Relaxed structures from a DFT study of a 4-layer stack of MoSe2 in AbA BcB AbA BaB stacking; sites lettered from the bottom, anions in capitals

They can include metastable forms, forms that only their symmetry keeps from distorting, and reference structures, such as a clean host or a free molecule. Many lattices were held, and may come from another functional.

A free-standing sheet (4 Mo and 8 Se atoms), relaxed in r2SCAN+rVV10:
12
Lattice="2.8598 -1.6511 0 2.8598 1.6511 0 0 0 37" pbc="T T F"
Se 0 0 6.979
Mo 1.907 0 8.639
Se 0 0 10.301
Se 1.907 0 13.554
Mo 3.813 0 15.215
Se 1.907 0 16.876
Se 0 0 20.122
Mo 1.907 0 21.784
Se 0 0 23.445
Se 1.907 0 26.701
Mo 0 0 28.363
Se 1.907 0 30.023

A free-standing sheet (4 Mo and 8 Se atoms), relaxed in rev-vdW-DF2:
12
Lattice="2.8525 -1.6469 0 2.8525 1.6469 0 0 0 38" pbc="T T F"
Se 0 0 7.549
Mo 1.902 0 9.226
Se 0 0 10.907
Se 1.902 0 14.06
Mo 3.803 0 15.74
Se 1.902 0 17.42
Se 0 0 20.575
Mo 1.902 0 22.255
Se 0 0 23.935
Se 1.902 0 27.098
Mo 0 0 28.779
Se 1.902 0 30.457

A free-standing sheet (4 Mo and 8 Se atoms), relaxed in optB86b-vdW:
12
Lattice="2.8502 -1.6456 0 2.8502 1.6456 0 0 0 38" pbc="T T F"
Se 0 0 7.528
Mo 1.9 0 9.206
Se 0 0 10.887
Se 1.9 0 14.053
Mo 3.8 0 15.733
Se 1.9 0 17.414
Se 0 0 20.582
Mo 1.9 0 22.263
Se 0 0 23.943
Se 1.9 0 27.116
Mo 0 0 28.798
Se 1.9 0 30.477

A free-standing sheet (4 Mo and 8 Se atoms), relaxed in LDA:
12
Lattice="2.8095 -1.6221 0 2.8095 1.6221 0 0 0 37" pbc="T T F"
Se 0 0 7.279
Mo 1.873 0 8.94
Se 0 0 10.605
Se 1.873 0 13.646
Mo 3.746 0 15.31
Se 1.873 0 16.974
Se 0 0 20.022
Mo 1.873 0 21.686
Se 0 0 23.351
Se 1.873 0 26.398
Mo 0 0 28.063
Se 1.873 0 29.725
